Relaxed crystal structures

Sr2TiReO6 (P4/mmm), relaxed in r2SCAN+U:
{"group": "P4/mmm", "cell": {"a": 3.938, "c": 7.888}, "sites": [["Sr", "2g", 0, 0, 0.2432], ["Ti", "1c", 0.5, 0.5, 0], ["Re", "1d", 0.5, 0.5, 0.5], ["O", "2e", 0, 0.5, 0.5], ["O", "2f", 0, 0.5, 0], ["O", "2h", 0.5, 0.5, 0.2461]]}

Sr2MnTiO6 (P4/mmm), relaxed in r2SCAN+U:
{"group": "P4/mmm", "cell": {"a": 3.859, "c": 7.701}, "sites": [["Sr", "2g", 0, 0, 0.2559], ["Ti", "1c", 0.5, 0.5, 0], ["Mn", "1d", 0.5, 0.5, 0.5], ["O", "2e", 0, 0.5, 0.5], ["O", "2f", 0, 0.5, 0], ["O", "2h", 0.5, 0.5, 0.2556]]}

La2CuTiO6 (P4/mmm), relaxed in r2SCAN+U:
{"group": "P4/mmm", "cell": {"a": 3.848, "c": 8.164}, "sites": [["La", "2g", 0, 0, 0.274], ["Ti", "1c", 0.5, 0.5, 0], ["Cu", "1d", 0.5, 0.5, 0.5], ["O", "2e", 0, 0.5, 0.5], ["O", "2f", 0, 0.5, 0], ["O", "2h", 0.5, 0.5, 0.2357]]}

Ba2TiReO6 (P4/mmm), relaxed in r2SCAN+U:
{"group": "P4/mmm", "cell": {"a": 4.013, "c": 8.041}, "sites": [["Ba", "2g", 0, 0, 0.2462], ["Ti", "1c", 0.5, 0.5, 0], ["Re", "1d", 0.5, 0.5, 0.5], ["O", "2e", 0, 0.5, 0.5], ["O", "2f", 0, 0.5, 0], ["O", "2h", 0.5, 0.5, 0.2466]]}

Ba2TiReO6 (P4/mmm), relaxed in r2SCAN+U:
{"group": "P4/mmm", "cell": {"a": 5.691, "c": 4}, "sites": [["Ba", "2e", 0, 0.5, 0.5], ["Ti", "1a", 0, 0, 0], ["Re", "1c", 0.5, 0.5, 0], ["O", "1b", 0, 0, 0.5], ["O", "1d", 0.5, 0.5, 0.5], ["O", "4j", 0.2482, 0.2482, 0]]}

Ba2TiReO6 (Cmcm), relaxed in r2SCAN+U:
{"group": "Cmcm", "cell": {"a": 8.034, "b": 11.36, "c": 5.68}, "sites": [["Ba", "8g", 0.248, 0.3743, 0.25], ["Re", "4c", 0, 0.1241, 0.25], ["Ti", "4c", 0, 0.624, 0.25], ["O", "4a", 0, 0, 0], ["O", "4b", 0, 0.5, 0], ["O", "8f", 0, 0.2507, 1], ["O", "8g", 0.2526, 0.1249, 0.25]]}

Ra2TiReO6 (P4mm), relaxed in r2SCAN+U:
{"group": "P4mm", "cell": {"a": 5.76, "c": 4.074}, "sites": [["Ra", "2c", 0.5, 0, 0.5], ["Ti", "1a", 0, 0, 0.0182], ["Re", "1b", 0.5, 0.5, 0.9961], ["O", "1a", 0, 0, 0.4797], ["O", "1b", 0.5, 0.5, 0.4964], ["O", "4d", 0.2483, 0.2483, 0.9956]]}

Ba2TiReO6 (R-3m), relaxed in r2SCAN+U:
{"group": "R-3m", "cell": {"a": 5.682, "c": 27.843}, "sites": [["Ba", "3a", 0, 0, 0], ["Ba", "3b", 0, 0, 0.5], ["Ba", "6c", 0, 0, 0.2487], ["Ti", "6c", 0, 0, 0.1252], ["Re", "6c", 0, 0, 0.3748], ["O", "9e", 0.5, 0, 0], ["O", "9d", 0.5, 0, 0.5], ["O", "18h", 0.501, 0.499, 0.2495]]}

Ra2TiReO6 (P-3m1), relaxed in r2SCAN+U:
{"group": "P-3m1", "cell": {"a": 5.879, "c": 9.634}, "sites": [["Ra", "1a", 0, 0, 0], ["Ra", "1b", 0, 0, 0.5], ["Ra", "2d", "1/3", "2/3", 0.2495], ["Re", "2d", "1/3", "2/3", 0.6136], ["Ti", "2d", "1/3", "2/3", 0.8907], ["O", "3e", 0.5, 0, 0], ["O", "3f", 0.5, 0, 0.5], ["O", "6i", 0.1857, 0.8143, 0.7531]]}

Ra2TiReO6 (C2), relaxed in r2SCAN+U:
{"group": "C2", "cell": {"a": 9.969, "b": 5.763, "c": 9.966, "beta": 109.39}, "sites": [["Ra", "2a", 0, 0, 0], ["Ra", "2b", 0, 0.5051, 0.5], ["Ra", "4c", 0.2492, 0.0026, 0.7471], ["Ti", "4c", 0.1245, 0.0101, 0.3749], ["Re", "4c", 0.3745, 0.0018, 0.124], ["O", "4c", 0.7499, 0.2503, -0.0004], ["O", "2a", 0, 0.5003, 0], ["O", "4c", 0.247, 0.2443, 0.4973], ["O", "2b", 0, 1.0005, 0.5], ["O", "4c", 1.0001, 0.7507, 0.7496], ["O", "4c", 0.999, 0.2485, 0.7485], ["O", "4c", 0.7509, 1.0006, 0.749]]}

Ra2TiReO6 (Cmm2), relaxed in r2SCAN+U:
{"group": "Cmm2", "cell": {"a": 16.274, "b": 8.145, "c": 4.083}, "sites": [["Ra", "4e", 0, 0.2528, 0.5], ["Ra", "4c", 0.25, 0.25, 0.4996], ["Re", "4d", 0.1245, 0, 0.9959], ["Ti", "4d", 0.3751, 0, 0.0187], ["O", "2a", 0, 0, 0.9973], ["O", "2b", 0, 0.5, 0.9929], ["O", "4d", 0.2503, 0, 0.9946], ["O", "8f", 0.1252, 0.2529, 0.9949], ["O", "4d", 0.1248, 0, 0.4962], ["O", "4d", 0.3754, 0, 0.4771]]}

Ba2TiReO6 (P4/mmm), relaxed in r2SCANh:
{"group": "P4/mmm", "cell": {"a": 5.671, "c": 4.001}, "sites": [["Ba", "2e", 0, 0.5, 0.5], ["Ti", "1a", 0, 0, 0], ["Re", "1c", 0.5, 0.5, 0], ["O", "1b", 0, 0, 0.5], ["O", "1d", 0.5, 0.5, 0.5], ["O", "4j", 0.2473, 0.2473, 0]]}

Sr2TiReO6 (P4/mcc), relaxed in r2SCAN+U:
{"group": "P4/mcc", "cell": {"a": 5.573, "c": 7.874}, "sites": [["Sr", "4f", 0, 0.5, 0.25], ["Ti", "2b", 0, 0, 0], ["Re", "2d", 0.5, 0.5, 0], ["O", "2a", 0, 0, 0.25], ["O", "2c", 0.5, 0.5, 0.25], ["O", "8m", 0.274, 0.2206, 0]]}

Ba2TiReO6 (Pmma), relaxed in r2SCAN+U:
{"group": "Pmma", "cell": {"a": 5.685, "b": 4.009, "c": 11.376}, "sites": [["Ba", "2f", 0.25, 0.5, 0.3777], ["Ba", "2f", 0.25, 0.5, 0.8722], ["Re", "2e", 0.25, 0, 0.1257], ["Ti", "2e", 0.25, 0, 0.6242], ["O", "2a", 0, 0, 0], ["O", "2c", 0, 0, 0.5], ["O", "4i", 0.9978, 0, 0.2517], ["O", "2f", 0.25, 0.5, 0.1257], ["O", "2f", 0.25, 0.5, 0.624]]}
